Relaxed structures: Sr2Au3Ag

One point defect at a time was put into Sr2Au3Ag: Sr vacancy (site 2 of 2); Ag vacancy; Au vacancy (site 3 of 3). The perfect cell has 24 atoms. Its lattice was held, and the atoms relaxed.

Sr2Au3Ag (Cm), relaxed in PBEsol:
{"group": "Cm", "cell": {"a": 10.987, "b": 4.722, "c": 7.454, "beta": 132.11}, "sites": [["Ag", "2a", 0.3738, 0, 0.1843], ["Au", "2a", 0.1964, 0.5, 0.3974], ["Au", "2a", 0.2026, 0.5, 0.9998], ["Au", "2a", 0.3747, 0, 0.5792], ["Sr", "2a", 0.0804, 0, 0.5818], ["Sr", "2a", 0.4951, 0.5, 0.9947]]}

A neutral Sr vacancy (site 2 of 2) in Sr2Au3Ag (Cm), 24-atom cell, relaxed in r2SCAN:
23
Lattice="-5.1117 -4.7613 5.6135 5.1117 -4.7613 -5.6135 6.0422 -4.7613 5.6073" pbc="T T T"
Sr 5.02 -4.761 -5.509
Au 5.34 -4.761 -2.175
Ag 2.396 -7.05 -1.135
Ag 2.396 -2.473 -1.135
Sr 5.632 -7.239 0.081
Au 3.357 -4.761 0.065
Au -0.723 -7.132 2.322
Sr 2.547 -7.141 2.35
Au -0.723 -2.391 2.322
Sr 2.547 -2.381 2.35
Au 4.775 -9.523 2.375
Au 4.865 -4.761 2.365
Au 0.381 -4.761 3.339
Au 5.886 -11.933 3.389
Au 5.886 -7.112 3.389
Ag 2.71 -9.523 4.612
Ag 2.843 -4.761 4.626
Sr 6.119 -9.523 5.491
Au 3.772 -11.838 5.606
Au 3.772 -7.207 5.606
Au -1.919 -4.761 5.604
Sr 0.52 -7.045 5.694
Sr 3.049 -9.523 7.99

A neutral Sr vacancy (site 2 of 2) in Sr2Au3Ag (Cm), 24-atom cell, relaxed in PBEsol:
23
Lattice="-5.0154 -4.7221 5.5147 5.0154 -4.7221 -5.5147 5.9712 -4.7221 5.5476" pbc="T T T"
Sr 4.949 -4.722 -5.401
Au 5.222 -4.722 -2.113
Ag 2.355 -6.999 -1.114
Ag 2.355 -2.445 -1.114
Sr 0.096 -4.722 -0.095
Sr 5.569 -7.173 0.113
Au 3.336 -4.722 0.061
Au -0.725 -7.075 2.295
Sr 2.498 -7.084 2.307
Au -0.725 -2.369 2.295
Sr 2.498 -2.361 2.307
Au 4.7 -9.444 2.373
Au 4.778 -4.722 2.367
Au 0.341 -4.722 3.324
Au 5.785 -11.831 3.379
Au 5.785 -7.058 3.38
Ag 2.692 -9.444 4.528
Ag 2.821 -4.722 4.546
Au 3.77 -11.74 5.516
Au 3.77 -7.148 5.516
Au -1.81 -4.722 5.492
Sr 0.554 -6.993 5.627
Sr 3.014 -9.444 7.867

A neutral Ag vacancy in Sr2Au3Ag (Cm), 24-atom cell, relaxed in r2SCAN:
23
Lattice="-5.1117 -4.7613 5.6135 5.1117 -4.7613 -5.6135 6.0422 -4.7613 5.6073" pbc="T T T"
Ag 2.321 -7.136 -0.986
Ag 2.321 -2.386 -0.986
Au 3.248 -9.523 0.026
Sr 5.555 -7.122 -0.023
Au 3.209 -4.761 0.1
Au 4.988 -9.523 2.21
Au -0.725 -7.121 2.341
Au -0.725 -2.401 2.341
Sr 8.192 -9.523 2.375
Au 4.834 -4.761 2.362
Sr 2.605 -7.257 2.456
Sr 2.605 -2.266 2.456
Au 5.914 -11.895 3.345
Au 0.361 -9.523 3.344
Au 5.914 -7.15 3.345
Au 0.372 -4.761 3.313
Ag 2.796 -4.761 4.603
Au 3.697 -11.846 5.624
Sr 5.997 -9.523 5.589
Sr 0.443 -7.162 5.591
Au 3.697 -7.199 5.624
Sr 6.025 -4.761 5.605
Sr 3.031 -9.523 7.958

A neutral Ag vacancy in Sr2Au3Ag (Cm), 24-atom cell, relaxed in PBEsol:
23
Lattice="-5.0154 -4.7221 5.5147 5.0154 -4.7221 -5.5147 5.9712 -4.7221 5.5476" pbc="T T T"
Au 5.295 -4.722 -2.174
Ag 2.298 -7.08 -0.996
Ag 2.298 -2.365 -0.996
Sr 0.011 -9.444 0.021
Sr 5.503 -7.076 0.029
Sr 0.012 -4.722 0.017
Au 3.24 -4.722 0.052
Au 4.88 -9.444 2.241
Sr 8.046 -9.444 2.338
Au -0.73 -7.06 2.317
Au -0.73 -2.384 2.317
Sr 2.543 -7.196 2.399
Au 4.75 -4.722 2.354
Sr 2.543 -2.248 2.399
Au 0.33 -4.722 3.316
Au 5.793 -11.797 3.36
Au 5.793 -7.091 3.36
Ag 2.777 -4.722 4.518
Au 3.727 -11.762 5.517
Sr 0.488 -7.09 5.544
Au 3.727 -7.126 5.517
Au -1.759 -4.722 5.516
Sr 2.992 -9.444 7.828

A neutral Au vacancy (site 3 of 3) in Sr2Au3Ag (Cm), 24-atom cell, relaxed in r2SCAN:
23
Lattice="-5.1117 -4.7613 5.6135 5.1117 -4.7613 -5.6135 6.0422 -4.7613 5.6073" pbc="T T T"
Ag 2.366 -7.209 -0.982
Ag 2.366 -2.314 -0.982
Sr 5.55 -7.18 -0.008
Au 3.249 -4.761 0.047
Au 4.819 -9.523 2.313
Au 4.859 -4.761 2.327
Sr 8.147 -9.523 2.401
Au -0.759 -7.123 2.386
Sr 2.586 -7.111 2.394
Au -0.759 -2.4 2.386
Sr 2.586 -2.411 2.394
Au 5.936 -11.91 3.325
Au 0.362 -9.523 3.292
Au 5.936 -7.136 3.325
Au 0.398 -4.761 3.276
Ag 2.796 -9.523 4.587
Ag 2.806 -4.761 4.63
Sr 6.04 -9.523 5.595
Sr 0.438 -7.104 5.606
Sr 6.012 -4.761 5.601
Au 3.716 -11.899 5.668
Au 3.716 -7.147 5.668
Sr 3.014 -9.523 7.934

A neutral Au vacancy (site 3 of 3) in Sr2Au3Ag (Cm), 24-atom cell, relaxed in PBEsol:
23
Lattice="-5.0154 -4.7221 5.5147 5.0154 -4.7221 -5.5147 5.9712 -4.7221 5.5476" pbc="T T T"
Sr 5.018 -4.722 -5.494
Ag 2.333 -7.139 -0.988
Ag 2.333 -2.305 -0.988
Sr 5.492 -7.133 0.033
Sr 0.029 -4.722 0.01
Au 3.259 -4.722 0.015
Au 4.748 -9.444 2.326
Au 4.772 -4.722 2.322
Sr 8.012 -9.444 2.37
Au -0.753 -7.065 2.355
Sr 2.531 -7.051 2.352
Au -0.753 -2.38 2.355
Sr 2.531 -2.393 2.352
Au 5.816 -11.815 3.34
Au 0.317 -9.444 3.303
Au 5.816 -7.073 3.34
Au 0.368 -4.722 3.259
Ag 2.776 -9.444 4.507
Ag 2.796 -4.722 4.546
Sr 0.477 -7.034 5.547
Au 3.735 -11.8 5.56
Au 3.735 -7.089 5.56
Sr 2.978 -9.444 7.805
